Relaxed point defects in Zn2GeO4 (P4122)

Each is one defect in a periodic cell, named by the atoms that it adds and removes. Nearby atoms may have rearranged, and its site needn't be the most stable one. Unless it was free, the lattice is the bulk crystal's, which may come from another functional.

One Zn vacancy (Ge16O64Zn31, charge -1, atomic moments summing to 0.9 μB), relaxed in r2SCAN:
111
Lattice="5.9345 5.9345 -8.2563 5.9345 -5.9345 -8.2563 -5.9345 5.9345 -8.2563" pbc="T T T"
Zn 4.616 5.959 -22.813
Zn 5.931 4.51 -20.653
O 4.338 5.743 -20.634
O 7.538 3.076 -20.494
O 2.861 4.341 -18.748
O 6.117 1.606 -18.615
Ge 7.401 2.968 -18.587
O 6.119 4.333 -18.561
O 2.861 1.601 -18.425
O 8.783 1.609 -18.424
O 2.87 7.534 -18.427
Zn 4.43 4.442 -17.557
O 1.668 2.894 -16.693
O 7.498 2.852 -16.673
O 1.6 8.778 -16.671
O 1.712 0.11 -16.504
O 10.152 0.11 -16.526
O 4.346 0.214 -16.541
O 7.52 0.214 -16.49
Ge 2.916 1.504 -16.518
Zn 5.932 1.472 -16.516
Ge 8.948 1.504 -16.513
O 1.609 6.114 -16.483
O 4.332 6.121 -16.537
Ge 2.966 7.4 -16.52
O 4.366 2.853 -16.36
Zn 1.469 4.408 -15.497
Zn 1.493 10.37 -15.483
O 3.082 1.609 -14.608
O 9.004 1.601 -14.606
O 3.076 7.542 -14.609
Ge -1.447 2.939 -14.471
O -0.191 4.333 -14.473
O 5.746 4.333 -14.47
Zn -1.458 5.92 -14.45
O -0.172 10.235 -14.481
Zn 4.496 0.006 -14.448
O 5.748 1.606 -14.417
Ge 4.464 2.968 -14.446
Zn 4.495 5.936 -14.447
O -0.199 7.524 -14.428
Ge -1.481 8.893 -14.448
O -0.222 1.602 -14.267
O 3.074 4.327 -14.297
Zn 1.485 1.49 -13.437
Zn 7.441 1.495 -13.423
Zn 1.481 7.42 -13.427
O -1.625 3.11 -12.527
O 4.327 3.076 -12.538
O -1.595 9.011 -12.548
Ge 2.974 -1.473 -12.386
Ge 8.909 -1.459 -12.4
Zn 5.948 -1.446 -12.383
O 1.617 -0.19 -12.413
O 4.337 -0.189 -12.358
O 7.541 -0.178 -12.421
Zn -0.018 4.489 -12.389
Ge 2.956 4.461 -12.388
Zn 5.934 4.51 -12.378
O 1.594 5.745 -12.416
O 4.313 5.744 -12.361
O -1.611 5.757 -12.353
O 7.556 -2.825 -12.246
O 1.604 3.079 -12.229
O 7.526 3.075 -12.228
Zn -1.484 1.496 -11.405
Zn -1.512 7.431 -11.353
Zn 4.451 1.487 -11.347
O 2.856 -1.607 -10.477
O -3.094 4.331 -10.467
O 2.851 4.335 -10.476
O 0.184 1.609 -10.351
Ge 7.377 -2.996 -10.303
O 6.121 -1.601 -10.3
Zn 1.436 0.002 -10.327
Zn 7.39 -0.016 -10.323
O 6.131 1.589 -10.346
Ge 1.468 2.971 -10.325
Ge 7.413 2.959 -10.327
O 0.183 4.335 -10.289
O 6.104 4.301 -10.294
Zn 1.435 5.94 -10.326
O 2.855 1.607 -10.165
Zn 4.46 -1.527 -9.277
Zn 4.44 4.436 -9.29
Zn -1.508 4.458 -9.295
O 1.604 2.862 -8.415
O 4.322 0.179 -8.291
Zn -0.002 1.442 -8.259
Zn 5.933 1.418 -8.259
Ge 2.965 1.465 -8.254
O 1.598 0.187 -8.237
O 4.263 -3.042 -8.081
O 4.332 2.843 -8.104
O -1.607 2.862 -8.103
Zn 1.501 -1.493 -7.217
Zn 1.504 4.458 -7.222
O 3.061 1.599 -6.347
O -0.188 1.609 -6.167
Ge -1.471 2.971 -6.193
O -0.186 4.335 -6.228
O 3.091 4.33 -6.051
O 3.07 -1.594 -6.027
O -2.852 4.335 -6.041
Zn 1.48 1.496 -5.113
O -1.609 3.08 -4.289
Ge 2.956 -1.459 -4.118
O 1.592 -0.191 -4.141
Zn -1.49 1.492 -3.082
O 0.218 1.602 -2.253
Zn 1.315 0.025 -1.961

One Ge vacancy (Ge15O64Zn32, charge -4), loosely relaxed in r2SCAN:
111
Lattice="5.9345 5.9345 -8.2563 5.9345 -5.9345 -8.2563 -5.9345 5.9345 -8.2563" pbc="T T T"
Zn 4.527 5.931 -22.753
Zn 5.917 4.485 -20.639
O 4.33 5.751 -20.65
O 7.537 3.077 -20.491
Zn 4.442 7.414 -19.628
O 2.856 4.38 -18.766
O 2.771 1.646 -18.651
O 6.134 1.616 -18.662
Ge 7.404 2.971 -18.575
O 6.119 4.338 -18.578
Ge 1.481 2.933 -18.547
O 8.787 1.617 -18.424
O 2.865 7.514 -18.429
Zn 4.4 4.4 -17.541
O 7.553 2.882 -16.685
O 1.37 3.027 -16.738
O 1.601 8.734 -16.679
Zn 5.73 1.463 -16.585
O 7.541 0.223 -16.498
O 10.262 0.222 -16.529
Ge 8.902 1.494 -16.514
O 1.601 6.113 -16.485
O 4.334 6.114 -16.543
Ge 2.968 7.377 -16.514
O 1.374 -0.027 -16.443
Zn 0.205 1.462 -16.444
O 4.563 3.028 -16.29
Zn 1.534 4.399 -15.486
Zn 7.367 4.411 -15.456
Zn 1.466 10.306 -15.466
Zn 4.273 0.058 -14.697
O 9.016 1.617 -14.604
O 3.069 7.515 -14.599
Ge 4.453 2.934 -14.481
Ge -1.469 2.971 -14.454
O -0.2 1.616 -14.366
O 3.164 1.646 -14.376
O 5.764 1.594 -14.397
O -0.184 4.339 -14.449
O 5.781 4.366 -14.356
Zn -1.441 5.924 -14.44
Zn 4.509 5.911 -14.441
O -0.194 7.527 -14.422
O -0.215 10.223 -14.438
O 3.079 4.381 -14.262
Zn 1.541 1.494 -13.473
Zn 7.403 1.515 -13.457
Zn 1.493 7.413 -13.4
O -1.63 9.013 -12.555
O -1.603 3.077 -12.537
O 4.372 3.154 -12.478
Ge 2.972 -1.466 -12.394
Ge 8.876 -1.461 -12.406
Zn 5.928 -1.372 -12.446
O 1.588 -0.199 -12.413
O 4.307 -0.194 -12.365
O 7.561 -0.138 -12.435
Zn 0.017 4.485 -12.388
Ge 2.994 4.474 -12.367
O -1.588 5.735 -12.359
O 1.605 5.751 -12.378
O 7.497 -2.78 -12.293
Zn 5.94 4.562 -12.326
O 4.308 5.798 -12.336
O 1.63 3.079 -12.216
O 7.565 3.061 -12.23
Zn 4.446 1.502 -11.442
Zn -1.541 7.427 -11.298
O 2.859 -1.599 -10.476
O -3.055 4.283 -10.482
O 6.105 -4.341 -10.374
O 6.088 -1.569 -10.417
O 6.114 1.591 -10.361
O 2.876 4.338 -10.445
Zn 1.441 -0.01 -10.331
Zn 7.36 -0.024 -10.33
O 0.194 1.593 -10.349
Ge 1.5 2.958 -10.329
Ge 7.406 2.958 -10.336
O 0.215 4.289 -10.333
O 6.146 4.313 -10.312
Zn 1.407 5.931 -10.275
O 2.87 1.593 -10.165
Zn -4.274 5.992 -10.076
Zn 4.502 -1.524 -9.316
Zn -1.466 4.372 -9.306
Zn 4.514 4.501 -9.277
O 1.602 2.854 -8.411
O 4.327 0.176 -8.284
Zn 5.932 1.42 -8.27
Ge 2.968 1.466 -8.257
O -1.374 5.909 -8.33
O 1.608 0.176 -8.231
Zn 0.003 1.42 -8.245
O 4.316 -3.053 -8.088
O -1.6 2.8 -8.093
O 4.334 2.854 -8.104
Zn 1.42 4.501 -7.239
O 3.064 1.592 -6.348
O -0.18 1.592 -6.155
Ge -1.471 2.958 -6.179
Ge 4.435 2.958 -6.186
O -0.212 4.314 -6.203
O 3.058 4.338 -6.071
O 3.075 -1.599 -6.038
O -2.88 4.283 -6.033
Zn 1.488 1.501 -5.072
O -1.631 3.062 -4.286
O 1.627 -0.195 -4.15
Ge 2.963 -1.467 -4.121
Zn -1.468 1.516 -3.058

One Ge vacancy (Ge15O64Zn32, charge -3, atomic moments summing to 0.9 μB), loosely relaxed in r2SCAN:
111
Lattice="5.9345 5.9345 -8.2563 5.9345 -5.9345 -8.2563 -5.9345 5.9345 -8.2563" pbc="T T T"
Zn 4.513 5.938 -22.73
Zn 5.92 4.485 -20.638
O 4.331 5.751 -20.645
O 7.534 3.068 -20.483
Zn 4.44 7.412 -19.621
O 2.86 4.378 -18.763
O 2.78 1.637 -18.653
O 6.119 1.605 -18.631
Ge 7.396 2.968 -18.567
O 6.117 4.335 -18.573
Ge 1.497 2.937 -18.541
O 8.784 1.608 -18.42
O 2.862 7.523 -18.426
Zn 4.405 4.403 -17.532
O 7.548 2.873 -16.677
O 1.386 3.008 -16.731
O 1.604 8.751 -16.677
Zn 5.74 1.465 -16.562
O 1.495 -0.004 -16.472
O 7.518 0.219 -16.494
O 10.286 0.22 -16.534
Zn 0.193 1.464 -16.467
Ge 8.902 1.496 -16.514
O 1.601 6.119 -16.488
O 4.334 6.12 -16.539
Ge 2.967 7.379 -16.514
O 4.547 3.009 -16.297
Zn 1.529 4.403 -15.496
Zn 7.367 4.415 -15.457
Zn 1.477 10.303 -15.456
Zn 4.305 0.067 -14.593
O 9.019 1.608 -14.608
O 3.073 7.524 -14.601
Ge 4.438 2.937 -14.488
Ge -1.462 2.968 -14.461
O -0.183 4.335 -14.454
O -0.203 10.242 -14.462
O -0.185 1.605 -14.397
O 3.154 1.638 -14.375
O 5.761 1.586 -14.413
O 5.773 4.356 -14.364
Zn -1.435 5.925 -14.446
Zn 4.512 5.914 -14.44
O -0.19 7.535 -14.428
O 3.075 4.378 -14.265
Zn 1.537 1.497 -13.45
Zn 7.404 1.511 -13.455
Zn 1.494 7.412 -13.407
O -1.615 9.021 -12.562
O -1.599 3.068 -12.545
O 4.367 3.146 -12.479
Ge 2.969 -1.474 -12.38
Ge 8.879 -1.463 -12.4
Zn 5.934 -1.391 -12.438
O 1.588 -0.203 -12.407
O 4.311 -0.202 -12.356
O 7.558 -0.144 -12.438
Zn 0.015 4.485 -12.389
Ge 2.99 4.472 -12.371
O -1.588 5.731 -12.364
O 1.604 5.751 -12.383
O 7.503 -2.789 -12.293
Zn 5.935 4.543 -12.333
O 4.311 5.79 -12.333
O 1.616 3.086 -12.209
O 7.559 3.064 -12.229
Zn 4.442 1.498 -11.428
Zn -1.537 7.431 -11.321
O 2.857 -1.607 -10.47
O -3.053 4.292 -10.487
O 6.108 -4.349 -10.359
O 6.095 -1.579 -10.409
O 6.113 1.603 -10.359
O 2.868 4.342 -10.445
Zn 1.435 -0.01 -10.325
Zn 7.357 -0.021 -10.331
O 0.19 1.601 -10.344
Ge 1.491 2.963 -10.323
Ge 7.408 2.961 -10.334
O 0.203 4.307 -10.309
O 6.159 4.34 -10.285
Zn 1.421 5.938 -10.297
O 2.865 1.597 -10.165
Zn -4.305 6.001 -10.181
Zn 4.502 -1.52 -9.316
Zn -1.477 4.37 -9.315
Zn 4.489 4.48 -9.284
O 1.602 2.854 -8.409
O 4.328 0.176 -8.285
Zn 5.933 1.42 -8.271
Ge 2.967 1.46 -8.257
O -1.495 5.932 -8.299
O 1.606 0.176 -8.23
Zn 0.002 1.42 -8.244
O 4.32 -3.061 -8.094
O -1.604 2.817 -8.094
O 4.333 2.854 -8.107
Zn 1.445 4.481 -7.23
O 3.07 1.597 -6.351
O -0.179 1.604 -6.157
Ge -1.473 2.962 -6.18
Ge 4.444 2.963 -6.193
O -0.224 4.34 -6.229
O 3.067 4.342 -6.071
O 3.077 -1.607 -6.046
O -2.881 4.292 -6.028
Zn 1.493 1.498 -5.088
O -1.624 3.064 -4.286
O 1.623 -0.202 -4.16
Ge 2.966 -1.474 -4.135
Zn -1.469 1.512 -3.06

One interstitial O atom (Ge16O65Zn32, charge -2), loosely relaxed in r2SCAN:
113
Lattice="5.9345 5.9345 -8.2563 5.9345 -5.9345 -8.2563 -5.9345 5.9345 -8.2563" pbc="T T T"
Zn 4.469 5.969 -22.657
O 4.334 3.085 -20.776
Ge 2.973 4.484 -20.605
Zn 5.943 4.519 -20.622
O 4.324 5.766 -20.595
O 7.586 3.02 -20.507
Zn 4.402 7.351 -19.397
O 2.865 4.322 -18.712
O 6.127 1.585 -18.597
Ge 7.421 2.944 -18.586
Ge 1.486 3.007 -18.552
O 6.169 4.298 -18.63
O 2.638 7.705 -18.546
O 2.86 1.628 -18.397
O 8.806 1.582 -18.41
Zn 4.532 4.495 -17.448
O 4.211 6.46 -17.432
O 7.536 2.842 -16.675
O 1.597 2.879 -16.642
Ge 2.97 7.486 -16.646
O 1.567 8.853 -16.649
O 1.583 0.216 -16.465
O 4.3 0.168 -16.545
O 7.546 0.184 -16.477
O 10.258 0.217 -16.497
Zn 5.925 1.42 -16.49
Zn -0.008 1.481 -16.48
Ge 2.965 1.483 -16.48
Ge 8.887 1.495 -16.485
O 1.64 6.147 -16.505
Zn 0.054 7.408 -16.486
O 4.331 2.791 -16.294
O 5.553 5.221 -15.979
Zn 1.516 4.48 -15.471
Zn 7.271 4.468 -15.467
O 3.168 7.443 -14.713
O 3.043 1.562 -14.567
O 8.98 1.628 -14.577
Zn 4.448 -0.089 -14.478
O -0.185 4.339 -14.465
Zn -1.435 5.946 -14.451
O 5.705 1.42 -14.398
O -0.203 1.624 -14.394
Ge 4.489 2.874 -14.363
Ge -1.497 2.987 -14.41
Zn 4.632 5.83 -14.431
O -0.154 7.565 -14.398
Ge -1.45 8.921 -14.417
O -0.184 10.3 -14.433
O 9.017 -1.591 -14.267
O 3.118 4.315 -14.301
O 5.931 3.912 -14.059
Zn 1.578 7.398 -13.484
Zn 1.468 1.494 -13.363
Zn 7.37 1.567 -13.384
O 4.198 3.011 -12.475
O -1.628 3.082 -12.501
Ge 2.988 -1.531 -12.395
Zn 5.954 -1.451 -12.404
O 1.646 -0.218 -12.415
O 4.339 -0.246 -12.362
O 7.536 -0.17 -12.403
Ge 2.947 4.45 -12.405
Zn -0.025 4.489 -12.364
O 1.6 5.748 -12.439
O -1.609 5.762 -12.354
O 4.304 5.762 -12.377
Zn 5.893 4.546 -12.271
O 7.542 -2.848 -12.22
O 1.565 3.115 -12.236
O 7.524 3.137 -12.199
Zn 4.429 1.43 -11.372
Zn -1.49 7.432 -11.337
O 2.906 -1.653 -10.49
O -3.122 4.426 -10.457
O 2.843 4.376 -10.481
O 0.3 1.6 -10.414
O 6.119 -4.29 -10.32
O 6.126 -1.575 -10.287
Zn 1.508 -0.02 -10.309
Zn 7.355 0.062 -10.335
O 6.033 1.668 -10.325
Ge 1.49 2.978 -10.306
Ge 7.305 3.051 -10.325
O 0.189 4.339 -10.284
O 6.063 4.424 -10.257
Zn 1.438 5.935 -10.324
O 2.921 1.673 -10.177
Zn 4.448 -1.454 -9.251
Zn -1.504 4.452 -9.32
Zn 4.378 4.488 -9.252
O 1.647 2.874 -8.414
O 1.85 0.185 -8.315
O 4.445 0.235 -8.274
Zn 0.009 1.149 -8.31
Ge 3.047 1.521 -8.283
O 4.324 -3.055 -8.077
O -1.614 2.912 -8.119
O 4.371 2.912 -8.074
Zn 1.497 4.431 -7.225
Zn -4.453 4.479 -7.201
O 3.125 1.632 -6.347
O -0.132 1.607 -6.206
Ge -1.429 2.919 -6.242
O -0.172 4.3 -6.222
O 3.064 -1.578 -6.028
O -2.862 4.269 -6.043
Zn 1.524 1.515 -5.186
O -1.576 3.027 -4.319
Ge 2.94 -1.451 -4.118
O 1.602 -0.129 -4.139
Zn -1.482 1.492 -3.087
Zn 1.462 0.065 -2.06

One interstitial O atom (Ge16O65Zn32, charge -1, atomic moments summing to 0.9 μB), loosely relaxed in r2SCAN:
113
Lattice="5.9345 5.9345 -8.2563 5.9345 -5.9345 -8.2563 -5.9345 5.9345 -8.2563" pbc="T T T"
Zn 4.48 5.96 -22.667
O 4.337 3.079 -20.782
Ge 2.974 4.473 -20.617
Zn 5.942 4.512 -20.625
O 4.327 5.758 -20.594
O 7.573 3.039 -20.499
Zn 4.428 7.37 -19.451
O 2.862 4.317 -18.718
O 6.125 1.594 -18.597
Ge 1.483 2.99 -18.557
Ge 7.416 2.954 -18.582
O 6.157 4.311 -18.603
O 2.703 7.666 -18.526
O 2.861 1.615 -18.398
O 8.8 1.595 -18.409
Zn 4.493 4.434 -17.503
O 4.272 6.416 -17.32
O 7.529 2.855 -16.67
O 1.582 8.833 -16.661
O 1.605 2.87 -16.647
Ge 2.972 7.482 -16.62
O 1.586 0.204 -16.467
O 4.308 0.164 -16.536
O 7.543 0.188 -16.479
O 10.26 0.213 -16.506
Zn 5.926 1.416 -16.494
Zn -0.005 1.47 -16.484
Ge 2.964 1.468 -16.483
Ge 8.89 1.491 -16.49
O 1.652 6.141 -16.501
Zn 0.041 7.388 -16.495
O 4.33 2.794 -16.313
O 5.405 5.222 -15.912
Zn 1.512 4.466 -15.471
Zn 7.325 4.484 -15.5
O 3.144 7.468 -14.689
O 3.049 1.576 -14.569
O 8.991 1.624 -14.585
Zn 4.466 -0.058 -14.461
O -0.18 4.339 -14.466
O 5.715 1.479 -14.395
O -0.201 1.621 -14.4
Ge 4.476 2.895 -14.391
Ge -1.489 2.986 -14.416
Zn -1.434 5.943 -14.449
Zn 4.518 5.932 -14.353
O -0.161 7.557 -14.413
Ge -1.455 8.916 -14.427
O -0.183 10.288 -14.444
O 9.018 -1.594 -14.275
O 3.119 4.321 -14.291
O 5.912 4.025 -14.185
Zn 1.543 7.411 -13.456
Zn 1.467 1.493 -13.374
Zn 7.394 1.527 -13.393
O 4.266 3.04 -12.494
O -1.625 3.078 -12.51
Ge 2.983 -1.514 -12.39
Zn 5.953 -1.449 -12.39
O 1.636 -0.211 -12.416
O 4.338 -0.232 -12.357
O 7.541 -0.18 -12.4
Ge 2.956 4.446 -12.386
Zn -0.017 4.49 -12.372
O 1.61 5.748 -12.431
O -1.606 5.758 -12.356
Zn 5.915 4.528 -12.301
O 4.316 5.756 -12.343
O 7.542 -2.853 -12.22
O 1.59 3.105 -12.233
O 7.512 3.12 -12.221
Zn 4.44 1.447 -11.365
Zn -1.491 7.426 -11.341
O 2.89 -1.634 -10.484
O -3.11 4.396 -10.471
O 2.853 4.362 -10.471
O 0.281 1.61 -10.406
O 6.122 -4.304 -10.322
O 6.129 -1.586 -10.284
Zn 1.491 -0.005 -10.325
Zn 7.365 0.038 -10.33
O 6.067 1.643 -10.33
Ge 1.49 2.979 -10.309
Ge 7.338 3.023 -10.335
O 0.195 4.341 -10.291
O 6.086 4.392 -10.269
Zn 1.44 5.94 -10.323
O 2.91 1.652 -10.171
Zn 4.45 -1.469 -9.264
Zn -1.497 4.454 -9.32
Zn 4.411 4.482 -9.258
O 1.63 2.865 -8.41
O 1.767 0.196 -8.288
O 4.407 0.219 -8.279
Zn 0.028 1.264 -8.272
Ge 3.031 1.509 -8.276
O 4.323 -3.06 -8.079
O -1.603 2.904 -8.114
O 4.361 2.898 -8.083
Zn 1.501 4.437 -7.225
Zn -4.451 4.464 -7.207
O 3.112 1.623 -6.349
O -0.147 1.615 -6.195
Ge -1.435 2.951 -6.232
O -0.17 4.318 -6.216
O 3.069 -1.581 -6.036
O -2.857 4.284 -6.041
Zn 1.521 1.511 -5.171
O -1.583 3.04 -4.311
Ge 2.95 -1.458 -4.129
O 1.604 -0.146 -4.144
Zn -1.482 1.504 -3.073
Zn 1.457 0.043 -2.058

One interstitial Zn atom (Ge16O64Zn33, charge +2), loosely relaxed in r2SCAN:
113
Lattice="5.9345 5.9345 -8.2563 5.9345 -5.9345 -8.2563 -5.9345 5.9345 -8.2563" pbc="T T T"
Zn 4.52 5.94 -22.707
O 4.352 3.094 -20.787
Zn 6.052 4.415 -20.731
Ge 2.974 4.441 -20.641
O 7.612 3.032 -20.501
O 4.376 5.735 -20.424
O 2.883 4.347 -18.686
O 6.145 1.599 -18.61
Ge 7.46 2.933 -18.587
O 6.254 4.334 -18.623
O 2.841 1.608 -18.371
O 8.809 1.57 -18.409
Zn 4.715 5.362 -18.444
O 2.849 7.542 -18.411
O 7.559 2.845 -16.674
Zn 3.31 4.391 -16.664
O 4.329 6.093 -16.651
O 1.674 2.952 -16.62
O 1.6 8.768 -16.638
O 4.348 0.166 -16.523
O 7.541 0.179 -16.48
O 10.265 0.179 -16.518
Zn -0.018 1.44 -16.466
Ge 2.983 1.419 -16.468
Zn 5.953 1.447 -16.525
Ge 8.902 1.454 -16.5
O 1.681 6.041 -16.473
Zn 0.002 7.35 -16.489
Ge 2.97 7.444 -16.504
O 1.585 0.207 -16.44
O 4.342 2.808 -16.305
Zn 7.384 4.429 -15.499
Zn 1.299 4.468 -15.273
O 3.093 1.567 -14.567
O 9.009 1.58 -14.576
O 3.121 7.484 -14.616
O 5.721 4.319 -14.453
O -0.175 10.275 -14.475
Zn 4.548 -0.033 -14.442
O -0.21 1.628 -14.375
O 5.775 1.579 -14.404
Ge 4.492 2.909 -14.392
O -0.307 4.362 -14.39
O -0.178 7.534 -14.421
Ge -1.457 8.903 -14.448
O 9.05 -1.565 -14.268
O 3.069 4.321 -14.327
Zn 4.541 5.942 -14.342
Zn 1.494 1.467 -13.402
Zn 7.434 1.494 -13.387
Zn 1.511 7.4 -13.422
O -1.651 3.138 -12.534
O 4.313 3.067 -12.52
Ge 3.029 -1.505 -12.389
Zn 5.962 -1.458 -12.386
O 1.665 -0.219 -12.426
O 4.376 -0.208 -12.356
O 7.574 -0.199 -12.397
Ge 2.947 4.445 -12.367
O 1.591 5.72 -12.43
Zn -0.05 4.542 -12.327
Zn 5.915 4.484 -12.343
O 4.309 5.728 -12.324
O -1.66 5.784 -12.324
O 7.57 -2.869 -12.195
O 1.586 3.063 -12.227
O 7.511 3.081 -12.202
Zn -1.5 1.682 -11.362
Zn 4.452 1.468 -11.348
Zn 4.451 7.417 -11.327
Zn -1.496 7.457 -11.305
O 2.935 -1.652 -10.488
O 2.841 4.319 -10.469
Zn 7.318 0.021 -10.356
O -3.1 4.334 -10.447
O 6.112 -4.323 -10.279
Ge 7.392 -2.989 -10.3
O 6.145 -1.611 -10.281
Zn 1.603 -0.018 -10.339
O 0.179 1.548 -10.342
O 6.113 1.606 -10.308
Ge 1.472 2.95 -10.321
Ge 7.384 2.98 -10.302
O 0.174 4.296 -10.289
O 6.107 4.33 -10.256
Zn 1.435 5.914 -10.306
O 2.871 1.601 -10.164
Zn 4.469 -1.502 -9.258
Zn -1.495 4.44 -9.282
Zn 4.42 4.44 -9.273
O 1.613 2.853 -8.415
O 4.339 0.184 -8.26
Ge 2.98 1.473 -8.251
O 1.622 0.181 -8.238
Zn 0.058 1.456 -8.221
O 4.333 -3.082 -8.07
O -1.578 2.829 -8.108
O 4.332 2.856 -8.086
Zn -4.415 4.444 -7.206
Zn 1.522 4.445 -7.228
O 3.072 1.631 -6.337
Ge 4.393 -2.965 -6.171
O -0.163 1.575 -6.18
Ge -1.436 2.95 -6.191
O -0.144 4.295 -6.215
Zn 4.418 0.034 -6.146
O 3.01 -1.601 -6.015
O -2.817 4.293 -6.044
Zn 1.502 1.486 -5.143
O -1.547 3.044 -4.291
Ge 2.916 -1.435 -4.109
O 1.555 -0.169 -4.116
Zn 1.415 -0.002 -2.026

One interstitial Ge atom (Ge17O64Zn32, charge +4), loosely relaxed in r2SCAN:
113
Lattice="5.9345 5.9345 -8.2563 5.9345 -5.9345 -8.2563 -5.9345 5.9345 -8.2563" pbc="T T T"
Zn 4.543 5.922 -22.749
O 4.353 3.086 -20.796
Zn 6.074 4.454 -20.75
O 7.637 3.07 -20.511
O 4.354 5.682 -20.388
O 6.164 1.594 -18.655
O 6.295 4.331 -18.663
Ge 7.491 2.937 -18.605
O 8.799 1.547 -18.428
O 2.821 1.612 -18.395
O 2.86 4.372 -18.443
Zn 4.713 5.225 -18.422
O 2.811 7.474 -18.393
O 7.551 2.844 -16.696
O 4.364 0.217 -16.57
Zn 5.96 1.481 -16.562
O 1.697 3.002 -16.623
O 4.223 5.905 -16.639
O 1.575 8.706 -16.629
O 7.533 0.188 -16.459
O 10.269 0.186 -16.53
Ge 2.97 1.419 -16.514
Ge 8.903 1.455 -16.504
Ge 2.992 4.393 -16.529
Ge 2.972 7.428 -16.515
O 1.576 0.219 -16.45
Zn -0.025 1.466 -16.448
O 4.264 2.984 -16.412
O 1.734 5.898 -16.407
Zn 7.389 4.426 -15.517
O 3.115 1.617 -14.632
O 9.01 1.56 -14.583
O 3.108 4.374 -14.622
Zn 1.249 5.165 -14.639
O 3.129 7.468 -14.636
Zn 4.55 -0.019 -14.481
O 5.763 1.617 -14.482
Ge 4.501 2.948 -14.454
Ge -1.442 8.871 -14.456
O -0.163 10.241 -14.482
O -0.22 1.611 -14.366
O -0.362 4.347 -14.366
O 5.739 4.328 -14.445
O -0.159 7.479 -14.44
Zn 4.588 5.956 -14.315
Zn 1.507 1.5 -13.443
Zn 7.421 1.496 -13.434
Zn 1.528 7.53 -13.42
O 1.59 5.659 -12.672
O 4.246 3.099 -12.585
Ge 8.92 -1.494 -12.481
O 1.692 -0.188 -12.458
O -1.688 3.091 -12.51
Ge 3.051 -1.477 -12.408
Zn 5.959 -1.465 -12.415
O 4.397 -0.185 -12.406
O 7.589 -0.215 -12.426
Zn 5.916 4.469 -12.35
Ge 2.951 4.443 -12.26
Zn -0.123 4.484 -12.276
O 4.282 5.72 -12.328
O -1.688 5.757 -12.305
O 7.619 -2.843 -12.18
O 7.479 3.049 -12.197
O 1.587 3.081 -12.219
Zn 4.422 1.472 -11.381
Zn -1.529 1.622 -11.351
Zn -1.501 7.441 -11.314
O 2.965 -1.646 -10.509
Zn 1.614 -0.019 -10.361
Zn 7.28 0.023 -10.438
O -3.127 4.295 -10.431
O 2.797 4.366 -10.429
O 6.104 -4.319 -10.269
Ge 7.371 -2.993 -10.313
O 6.139 -1.61 -10.316
O 0.156 1.535 -10.328
O 6.083 1.584 -10.316
Ge 1.439 2.93 -10.312
Ge 7.361 2.956 -10.304
O 0.161 4.301 -10.283
O 6.083 4.304 -10.261
O 2.863 1.623 -10.175
Zn 1.387 5.907 -10.215
Zn -1.521 4.438 -9.279
Zn 4.483 -1.51 -9.249
Zn 4.421 4.448 -9.247
O 1.605 2.842 -8.421
O 1.616 0.176 -8.257
O 4.328 0.18 -8.263
Zn 5.876 1.439 -8.279
Ge 2.971 1.467 -8.256
Zn 0.065 1.431 -8.224
O 4.321 -3.091 -8.067
O -1.569 2.771 -8.139
O 4.328 2.848 -8.091
Zn -4.414 4.438 -7.228
Zn 1.52 4.435 -7.248
O 3.071 1.622 -6.336
Ge 4.383 -2.983 -6.158
O -0.147 1.579 -6.193
Ge -1.424 2.953 -6.207
O -0.149 4.302 -6.247
Zn 4.329 -0.007 -6.147
O -2.806 4.289 -6.079
O 3.134 4.355 -6.064
O 2.971 -1.635 -6.002
Zn 1.516 1.47 -5.128
O -1.537 3.045 -4.312
Ge 2.891 -1.469 -4.103
O 1.54 -0.182 -4.1
Zn -1.485 1.497 -3.068
Zn 1.386 -0.018 -2.026
